Relaxed structures: R-3m LiCoO2(0001) on P3221 SiO2(10-11)

10 cells of LiCoO2(0001) on 2 of SiO2(10-11), with [5-1-40] along [2-1-1-3]; the film is strained by +0.4% and −2.4% in the plane and +0.7% along its normal. The learned potential PET-MAD placed the film on the substrate, for up to three pairs of terminations. DFT then relaxed up to 6 Å on each side of the interface, with the rest of the substrate held and the rest of the film rigid, and the same atoms of each slab alone.

The interface (40 Co, 40 Li, 152 O and 36 Si atoms), relaxed in r2SCAN+rVV10:
268
Lattice="2.437 6.8404 0 -9.748 0 0 0 0 53.76" pbc="T T F"
O -5.492 2.595 6.822
O -0.618 2.595 6.822
Si -6.115 3.105 8.116
Si -1.241 3.105 8.116
O -6.097 4.836 8.315
O -1.223 4.836 8.315
O -7.676 2.795 8.503
O -2.802 2.795 8.503
Si -6.719 5.871 9.278
Si -1.845 5.871 9.278
O -8.597 0.482 9.373
O -3.723 0.482 9.373
O -5.29 2.668 9.511
O -0.416 2.668 9.511
Si -8.653 2.146 9.565
Si -3.78 2.146 9.565
O -3.141 5.514 10.12
O 1.733 5.514 10.12
O -8.117 2.411 11.072
O -3.243 2.411 11.072
Si -3.751 5.906 11.594
Si 1.123 5.906 11.594
O -6.204 0.659 11.697
O -1.33 0.659 11.697
O -5.261 5.304 11.689
O -0.387 5.304 11.689
Si -7.153 1.862 12.223
Si -2.279 1.862 12.223
O -7.673 5.252 12.709
O -2.799 5.252 12.709
O -6.204 3.045 12.768
O -1.33 3.045 12.768
Si -6.179 4.657 12.895
Si -1.305 4.657 12.895
O -8.073 1.264 13.405
O -3.199 1.264 13.405
O -5.636 5.041 14.363
O -0.762 5.041 14.363
Si -8.616 1.648 14.873
Si -3.742 1.648 14.873
O -3.767 3.26 15
O 1.107 3.26 15
O -5.219 1.033 15.068
O -0.345 1.033 15.068
Si -4.701 4.455 15.545
Si 0.173 4.455 15.545
O -7.656 1.036 16.022
O -2.782 1.036 16.022
O -3.767 5.65 16.09
O 1.107 5.65 16.09
Si -6.179 0.421 16.217
Si -1.305 0.421 16.217
O -5.636 3.869 16.727
O -0.762 3.869 16.727
O -5.636 0.805 17.685
O -0.762 0.805 17.685
Si -6.179 4.253 18.195
Si -1.305 4.253 18.195
O -6.204 5.864 18.322
O -1.33 5.864 18.322
O -7.656 3.638 18.39
O -2.782 3.638 18.39
Si -9.575 0.219 18.867
Si -4.701 0.219 18.867
O -5.219 3.641 19.343
O -0.345 3.641 19.343
O -8.641 1.414 19.412
O -3.767 1.414 19.412
Si -8.616 3.026 19.538
Si -3.742 3.026 19.538
O -3.199 6.474 20.048
O 1.675 6.474 20.048
O -8.073 3.41 21.006
O -3.199 3.41 21.006
Si -6.252 0.037 21.475
Si -1.314 0.068 21.512
O -5.283 6.248 21.523
O -1.263 1.679 21.564
O -6.197 1.625 21.662
O -0.412 6.406 21.752
Si -7.143 2.844 22.204
Si -2.2 2.853 22.154
O -6.179 4.054 22.636
O -1.276 4.098 22.583
O 2.082 6.266 22.645
Si -6.187 5.652 22.748
O -2.942 6.208 22.828
Si -1.233 5.66 22.935
O -3.094 2.276 23.348
O -8.061 2.274 23.369
O -5.355 6.072 24.069
O -0.868 6.025 24.411
Si -3.801 5.92 24.461
Si -3.594 2.812 24.804
O -3.357 4.434 24.771
O -0.314 1.896 24.943
O -5.171 2.539 24.917
Si -8.648 2.666 24.854
O 0.977 4.267 24.951
O -5.831 0.145 25.53
Si -0.05 5.329 25.824
O -7.591 2.075 25.927
O -2.725 2.124 25.951
Si -6.008 1.706 26.071
O 0.977 6.621 26.097
Si -1.258 1.386 26.187
O -5.47 1.972 27.499
O -0.68 1.772 27.605
Li -1.138 3.42 28.558
Li -8.867 1.616 28.717
Li -4.154 1.574 28.709
Li -1.348 0.256 28.766
Li -6.222 3.058 28.802
O -9.566 0.277 29.983
O -4.677 0.282 30.028
O -2.275 1.616 29.975
O -7.148 1.664 29.983
O -4.689 2.991 30.011
O 0.193 3.003 29.998
O -2.227 4.347 29.992
O -7.109 4.352 30.011
O 0.198 5.761 30.009
O -4.691 5.735 30.061
Co -3.067 5.732 30.936
Co -7.943 0.266 30.965
Co -3.08 0.263 30.994
Co -5.518 1.632 30.997
Co -0.642 1.637 30.991
Co -7.947 3.012 31.001
Co -3.067 3.003 30.974
Co -5.502 4.375 30.984
Co -0.63 4.383 30.976
Co 1.809 5.732 30.973
O -6.339 0.253 32.005
O -1.451 0.263 32.021
O -8.784 1.635 32.025
O -3.907 1.638 32.032
O -6.341 3.003 32.04
O -1.46 3.009 32.014
O -3.876 4.372 32.008
O 0.983 4.387 32.027
O -6.322 5.743 32.013
O -1.461 5.732 32.017
Li -9.574 0.268 33.299
Li -4.699 0.263 33.301
Li -7.141 1.635 33.305
Li -2.264 1.636 33.303
Li -4.698 3.002 33.303
Li 0.175 3.006 33.303
Li -7.136 4.373 33.305
Li -2.263 4.373 33.296
Li -4.693 5.739 33.296
Li 0.18 5.74 33.302
O -7.935 0.267 34.611
O -3.061 0.267 34.611
O -5.498 1.635 34.611
O -0.624 1.635 34.611
O -7.935 3.003 34.611
O -3.061 3.003 34.611
O -5.498 4.371 34.611
O -0.624 4.371 34.611
O -3.061 5.739 34.611
O 1.813 5.739 34.611
Co -6.321 0.268 35.644
Co -1.447 0.268 35.644
Co -8.758 1.636 35.644
Co -3.884 1.636 35.644
Co -6.321 3.004 35.644
Co -1.447 3.004 35.644
Co -3.885 4.372 35.644
Co 0.989 4.372 35.644
Co -6.322 5.74 35.644
Co -1.447 5.74 35.644
O -9.582 0.268 36.677
O -4.708 0.268 36.677
O -7.145 1.636 36.677
O -2.271 1.636 36.677
O -4.708 3.004 36.677
O 0.166 3.004 36.677
O -7.145 4.372 36.677
O -2.271 4.372 36.677
O -4.708 5.74 36.677
O 0.166 5.74 36.677
Li -7.946 0.268 37.97
Li -3.072 0.268 37.97
Li -5.51 1.636 37.97
Li -0.635 1.636 37.97
Li -7.947 3.004 37.97
Li -3.072 3.004 37.97
Li -5.51 4.372 37.97
Li -0.635 4.372 37.97
Li -3.072 5.74 37.97
Li 1.802 5.74 37.97
O -6.31 0.267 39.263
O -1.436 0.267 39.263
O -8.747 1.635 39.263
O -3.873 1.635 39.263
O -6.31 3.003 39.263
O -1.436 3.003 39.263
O -3.873 4.371 39.263
O 1.001 4.371 39.263
O -6.31 5.739 39.263
O -1.436 5.739 39.263
Co -9.571 0.268 40.295
Co -4.697 0.268 40.295
Co -7.134 1.636 40.295
Co -2.26 1.636 40.295
Co -4.697 3.004 40.295
Co 0.177 3.004 40.295
Co -7.134 4.372 40.295
Co -2.26 4.372 40.295
Co -4.697 5.74 40.295
Co 0.177 5.74 40.295
O -7.957 0.268 41.328
O -3.083 0.268 41.328
O -5.52 1.636 41.328
O -0.646 1.636 41.328
O -7.957 3.004 41.328
O -3.083 3.004 41.328
O -5.52 4.372 41.328
O -0.646 4.372 41.328
O -3.083 5.74 41.328
O 1.791 5.74 41.328
Li -6.323 0.269 42.634
Li -1.446 0.266 42.642
Li -8.758 1.634 42.642
Li -3.886 1.637 42.634
Li -6.321 3.002 42.642
Li -1.449 3.005 42.634
Li -3.883 4.37 42.642
Li 0.988 4.373 42.634
Li -6.323 5.741 42.634
Li -1.446 5.739 42.642
O -9.561 0.279 43.934
O -4.671 0.253 43.949
O -7.124 1.647 43.934
O -2.234 1.621 43.949
O -4.687 3.015 43.934
O 0.203 2.99 43.949
O -7.108 4.358 43.949
O -2.25 4.383 43.934
O -4.671 5.726 43.949
O 0.187 5.752 43.934
Co -7.937 0.26 44.948
Co -5.5 1.628 44.948
Co -3.063 2.996 44.948
Co -0.626 4.364 44.948
Co 1.811 5.732 44.948
Co -3.07 0.276 44.99
Co -0.633 1.644 44.99
Co -7.944 3.012 44.99
Co -5.507 4.38 44.99
Co -3.07 5.748 44.99
O -6.334 0.276 45.963
O -1.442 0.254 46.017
O -8.753 1.623 46.017
O -3.897 1.644 45.963
O -6.316 2.99 46.017
O -1.46 3.012 45.963
O -3.879 4.359 46.017
O 0.977 4.38 45.963
O -6.334 5.748 45.963
O -1.442 5.727 46.017
Li -9.566 0.229 46.909
Li -7.129 1.597 46.909
Li -4.692 2.965 46.909
Li -2.255 4.333 46.909
Li 0.182 5.701 46.909

The strained slab of R-3m LiCoO2(0001) alone (40 Co, 40 Li and 80 O atoms), relaxed in r2SCAN+rVV10:
160
Lattice="2.437 6.8404 0 -9.748 0 0 0 0 32" pbc="T T F"
Li -1.427 0.282 7.061
Li -8.738 1.65 7.061
Li -6.301 3.018 7.061
Li -3.864 4.386 7.061
Li -1.427 5.754 7.061
O -9.565 0.279 7.963
O -4.673 0.254 8.011
O -7.128 1.647 7.963
O -2.235 1.622 8.011
O -4.691 3.015 7.963
O 0.202 2.991 8.011
O -7.11 4.359 8.01
O -2.254 4.383 7.963
O -4.672 5.727 8.011
O 0.183 5.751 7.963
Co -7.935 0.255 8.995
Co -3.071 0.273 9.027
Co -5.498 1.623 8.995
Co -0.634 1.641 9.027
Co -7.945 3.009 9.027
Co -3.061 2.991 8.995
Co -5.508 4.377 9.027
Co -0.624 4.359 8.995
Co -3.071 5.745 9.027
Co 1.813 5.727 8.995
O -6.335 0.275 10.034
O -1.448 0.253 10.05
O -8.759 1.621 10.05
O -3.897 1.643 10.034
O -6.322 2.99 10.05
O -1.46 3.011 10.034
O -3.885 4.358 10.05
O 0.976 4.379 10.034
O -6.334 5.747 10.034
O -1.448 5.726 10.05
Li -9.567 0.265 11.338
Li -4.685 0.26 11.349
Li -7.131 1.633 11.338
Li -2.248 1.628 11.348
Li -4.693 3.001 11.338
Li 0.189 2.996 11.349
Li -7.122 4.364 11.349
Li -2.255 4.369 11.338
Li -4.684 5.731 11.349
Li 0.181 5.737 11.338
O -7.924 0.261 12.642
O -3.05 0.261 12.642
O -5.487 1.629 12.642
O -0.613 1.629 12.642
O -7.924 2.997 12.642
O -3.05 2.997 12.642
O -5.487 4.365 12.642
O -0.613 4.365 12.642
O -3.05 5.733 12.642
O 1.824 5.733 12.642
Co -6.311 0.261 13.674
Co -1.437 0.261 13.674
Co -8.748 1.629 13.674
Co -3.874 1.629 13.674
Co -6.311 2.998 13.674
Co -1.437 2.998 13.674
Co -3.874 4.366 13.674
Co 1 4.366 13.674
Co -6.311 5.734 13.674
Co -1.437 5.734 13.674
O -9.571 0.261 14.707
O -4.697 0.261 14.707
O -7.134 1.629 14.707
O -2.26 1.629 14.707
O -4.697 2.998 14.707
O 0.177 2.998 14.707
O -7.134 4.366 14.707
O -2.26 4.366 14.707
O -4.697 5.734 14.707
O 0.177 5.734 14.707
Li -7.936 0.261 16
Li -3.062 0.261 16
Li -5.499 1.629 16
Li -0.625 1.629 16
Li -7.936 2.997 16
Li -3.062 2.997 16
Li -5.499 4.365 16
Li -0.625 4.365 16
Li -3.062 5.734 16
Li 1.812 5.734 16
O -6.299 0.261 17.293
O -1.425 0.261 17.293
O -8.736 1.629 17.293
O -3.862 1.629 17.293
O -6.299 2.997 17.293
O -1.425 2.997 17.293
O -3.862 4.365 17.293
O 1.012 4.365 17.293
O -6.299 5.733 17.293
O -1.425 5.733 17.293
Co -9.56 0.261 18.326
Co -4.686 0.261 18.326
Co -7.123 1.629 18.326
Co -2.249 1.629 18.326
Co -4.686 2.998 18.326
Co 0.188 2.998 18.326
Co -7.123 4.366 18.326
Co -2.249 4.366 18.326
Co -4.686 5.734 18.326
Co 0.188 5.734 18.326
O -7.946 0.261 19.358
O -3.072 0.261 19.358
O -5.509 1.629 19.358
O -0.635 1.629 19.358
O -7.946 2.998 19.358
O -3.072 2.998 19.358
O -5.509 4.366 19.358
O -0.635 4.366 19.358
O -3.072 5.734 19.358
O 1.802 5.734 19.358
Li -6.312 0.262 20.665
Li -1.436 0.26 20.672
Li -8.747 1.628 20.672
Li -3.875 1.63 20.665
Li -6.31 2.996 20.672
Li -1.438 2.998 20.665
Li -3.873 4.364 20.672
Li 0.999 4.367 20.665
Li -6.312 5.735 20.665
Li -1.436 5.732 20.672
O -4.66 0.247 21.98
O -9.55 0.273 21.964
O -7.113 1.641 21.964
O -2.223 1.615 21.98
O -4.676 3.009 21.964
O 0.214 2.983 21.98
O -7.097 4.351 21.98
O -2.24 4.377 21.964
O -4.66 5.719 21.98
O 0.198 5.745 21.964
Co -7.926 0.254 22.978
Co -3.06 0.27 23.02
Co -5.489 1.622 22.978
Co -0.623 1.638 23.02
Co -7.934 3.006 23.02
Co -3.052 2.99 22.978
Co -5.497 4.374 23.02
Co -0.615 4.358 22.978
Co -3.06 5.742 23.02
Co 1.822 5.726 22.978
O -1.431 0.248 24.047
O -6.324 0.269 23.993
O -8.742 1.616 24.047
O -3.886 1.637 23.993
O -6.305 2.984 24.047
O -1.45 3.006 23.993
O -3.868 4.352 24.047
O 0.988 4.373 23.993
O -6.323 5.742 23.993
O -1.431 5.72 24.047
Li -9.555 0.222 24.939
Li -7.118 1.59 24.939
Li -4.681 2.958 24.939
Li -2.244 4.327 24.939
Li 0.193 5.695 24.939

The interface (40 Co, 40 Li, 152 O and 36 Si atoms), relaxed in r2SCAN+rVV10:
268
Lattice="2.437 6.8404 0 -9.748 0 0 0 0 51.84" pbc="T T F"
O -6.531 0.142 6.735
O -1.657 0.142 6.735
O -6.568 5.485 6.882
O -1.694 5.485 6.882
Si -2.732 6.693 7.345
Si 2.142 6.693 7.345
O -8.046 3.316 7.467
O -3.172 3.316 7.467
Si -6.868 4.304 7.925
Si -1.994 4.304 7.925
O -9.238 1.047 8.079
O -4.364 1.047 8.079
Si -4.204 2.579 8.473
Si 0.67 2.579 8.473
O -5.615 3.442 8.489
O -0.741 3.442 8.489
O -7.765 5.482 8.924
O -2.891 5.482 8.924
O -8.293 2.608 9.922
O -3.419 2.608 9.922
O -6.335 0.697 10.293
O -1.461 0.697 10.293
Si -3.702 5.924 10.314
Si 1.172 5.924 10.314
O -5.158 5.261 10.515
O -0.284 5.261 10.515
Si -7.229 1.904 10.932
Si -2.355 1.904 10.932
O -6.204 3.045 11.511
O -1.33 3.045 11.511
O -7.618 5.372 11.49
O -2.744 5.372 11.49
Si -6.179 4.657 11.637
Si -1.305 4.657 11.637
O -8.073 1.264 12.147
O -3.199 1.264 12.147
O -5.636 5.041 13.106
O -0.762 5.041 13.106
Si -8.616 1.648 13.616
Si -3.742 1.648 13.616
O -3.767 3.26 13.742
O 1.107 3.26 13.742
O -5.219 1.033 13.811
O -0.345 1.033 13.811
Si -4.701 4.455 14.287
Si 0.173 4.455 14.287
O -7.656 1.036 14.764
O -2.782 1.036 14.764
O -3.767 5.65 14.832
O 1.107 5.65 14.832
Si -6.179 0.421 14.959
Si -1.305 0.421 14.959
O -5.636 3.869 15.469
O -0.762 3.869 15.469
O -5.636 0.805 16.427
O -0.762 0.805 16.427
Si -6.179 4.253 16.937
Si -1.305 4.253 16.937
O -7.656 3.638 17.132
O -2.782 3.638 17.132
O -6.204 5.864 17.064
O -1.33 5.864 17.064
Si -9.575 0.219 17.609
Si -4.701 0.219 17.609
O -5.219 3.641 18.085
O -0.345 3.641 18.085
O -8.641 1.414 18.154
O -3.767 1.414 18.154
Si -8.616 3.026 18.28
Si -3.742 3.026 18.28
O -3.199 6.474 18.791
O 1.675 6.474 18.791
O -8.073 3.41 19.749
O -3.199 3.41 19.749
Si -3.768 6.744 20.279
Si 1.154 6.817 20.272
O -6.38 1.496 20.425
O -5.155 5.934 20.44
O -1.436 1.575 20.508
O -0.297 6.123 20.461
Si -7.307 2.687 20.982
Si -2.37 2.807 20.998
O -2.717 6.245 21.419
O 2.144 6.175 21.364
O -6.374 3.839 21.615
O -1.42 3.981 21.624
Si -6.174 5.448 21.61
Si -1.273 5.592 21.614
O -8.408 2.052 21.981
O -3.423 2.284 22.097
O -5.6 5.873 23.027
O -0.529 6.02 23.089
O -0.695 1.262 23.497
O -5.573 1.587 23.469
Si -8.998 2.077 23.487
Si -4.161 2.368 23.557
O 0.538 3.653 23.825
Si -1.964 0.488 24.083
O -4.277 3.866 24.082
O -3.121 1.494 24.505
Si -0.241 4.896 24.47
Si -5.082 5.252 24.462
O -7.997 1.446 24.553
Si -6.379 1.143 24.891
O 0.794 6.073 25.038
O -3.894 6.298 24.95
O -1.4 4.53 25.42
O -6.189 5.186 25.555
Li -2.738 5.203 26.67
Li -7.588 5.15 26.762
Li -5.51 6.436 26.892
Li -0.695 3.702 26.991
Li -5.308 1.319 27.099
O 0.261 2.522 28.148
O -2.173 3.895 28.149
O 0.283 5.206 28.11
O -7.023 6.587 28.11
O -2.186 6.62 28.119
O -7.015 1.123 28.155
O -2.161 1.148 28.199
O -4.595 2.53 28.21
O -7.054 3.884 28.191
O -4.576 5.267 28.15
Co -8.659 1.143 29.102
Co -3.761 1.145 29.13
Co -6.22 2.522 29.143
Co -1.346 2.504 29.133
Co -3.776 3.89 29.14
Co 1.09 3.872 29.142
Co -6.21 5.243 29.142
Co -1.332 5.252 29.131
Co 1.097 6.603 29.089
Co -3.769 6.614 29.155
O -0.514 1.129 30.141
O -5.385 1.15 30.181
O -7.843 2.494 30.171
O -2.958 2.51 30.175
O -5.391 3.881 30.184
O -0.528 3.889 30.181
O -7.822 5.247 30.17
O -2.941 5.251 30.184
O -5.395 6.626 30.17
O -0.496 6.612 30.155
Li -7.026 6.615 31.447
Li -7.031 1.144 31.454
Li -2.151 1.139 31.453
Li -4.59 2.511 31.459
Li 0.286 2.511 31.453
Li -7.031 3.882 31.459
Li -2.147 3.884 31.459
Li -4.591 5.251 31.464
Li 0.288 5.25 31.451
Li -2.152 6.619 31.459
O -8.665 1.145 32.763
O -3.791 1.145 32.763
O -6.228 2.513 32.763
O -1.354 2.513 32.763
O -3.791 3.881 32.763
O 1.083 3.881 32.763
O -6.228 5.249 32.763
O -1.354 5.249 32.763
O -3.791 6.617 32.763
O 1.083 6.617 32.763
Co -5.404 1.145 33.796
Co -0.53 1.145 33.796
Co -7.841 2.513 33.796
Co -2.967 2.513 33.796
Co -5.404 3.881 33.796
Co -0.53 3.881 33.796
Co -7.841 5.249 33.796
Co -2.967 5.249 33.796
Co -5.404 6.617 33.796
Co -0.53 6.617 33.796
O -7.017 1.145 34.829
O -2.143 1.145 34.829
O -4.58 2.513 34.829
O 0.294 2.513 34.829
O -7.017 3.881 34.829
O -2.143 3.881 34.829
O -4.58 5.249 34.829
O 0.294 5.249 34.829
O -7.017 6.617 34.829
O -2.143 6.617 34.829
Li -8.653 1.145 36.122
Li -3.779 1.145 36.122
Li -6.216 2.513 36.122
Li -1.342 2.513 36.122
Li -3.779 3.881 36.122
Li 1.095 3.881 36.122
Li -6.216 5.249 36.122
Li -1.342 5.249 36.122
Li -3.779 6.617 36.122
Li 1.095 6.617 36.122
O -5.415 1.145 37.414
O -0.541 1.145 37.414
O -7.852 2.513 37.414
O -2.978 2.513 37.414
O -5.415 3.881 37.414
O -0.541 3.881 37.414
O -7.852 5.249 37.414
O -2.978 5.249 37.414
O -5.415 6.617 37.414
O -0.541 6.617 37.414
Co -7.028 1.145 38.447
Co -2.154 1.145 38.447
Co -4.591 2.513 38.447
Co 0.283 2.513 38.447
Co -7.028 3.881 38.447
Co -2.154 3.881 38.447
Co -4.591 5.249 38.447
Co 0.283 5.249 38.447
Co -7.028 6.617 38.447
Co -2.154 6.617 38.447
O -8.642 1.145 39.48
O -3.768 1.145 39.48
O -6.205 2.513 39.48
O -1.331 2.513 39.48
O -3.768 3.881 39.48
O 1.106 3.881 39.48
O -6.205 5.249 39.48
O -1.331 5.249 39.48
O -3.768 6.617 39.48
O 1.106 6.617 39.48
Li -5.405 1.146 40.794
Li -0.528 1.144 40.786
Li -7.839 2.512 40.786
Li -2.968 2.514 40.794
Li -5.402 3.88 40.786
Li -0.531 3.882 40.794
Li -2.965 5.248 40.786
Li -7.842 5.25 40.794
Li -5.405 6.618 40.794
Li -0.528 6.616 40.786
O -7.038 1.133 42.086
O -2.18 1.159 42.101
O -4.601 2.501 42.086
O 0.257 2.527 42.101
O -7.054 3.895 42.101
O -2.164 3.869 42.086
O 0.273 5.237 42.086
O -4.617 5.263 42.101
O -7.038 6.605 42.086
O -2.18 6.631 42.101
Co -3.781 1.136 43.142
Co -8.663 1.152 43.099
Co -6.226 2.52 43.099
Co -1.344 2.504 43.142
Co -3.788 3.888 43.099
Co 1.093 3.872 43.142
Co -6.218 5.24 43.142
Co -1.352 5.256 43.099
Co -3.781 6.609 43.142
Co 1.086 6.625 43.099
O -0.517 1.137 44.115
O -7.828 2.505 44.115
O -5.391 3.873 44.115
O -2.954 5.241 44.115
O -0.517 6.609 44.115
O -5.41 1.158 44.169
O -2.973 2.526 44.169
O -0.536 3.894 44.169
O -7.847 5.262 44.169
O -5.41 6.63 44.169
Li -7.033 1.184 45.061
Li -4.596 2.552 45.061
Li -2.159 3.92 45.061
Li 0.278 5.288 45.061
Li -7.033 6.656 45.061
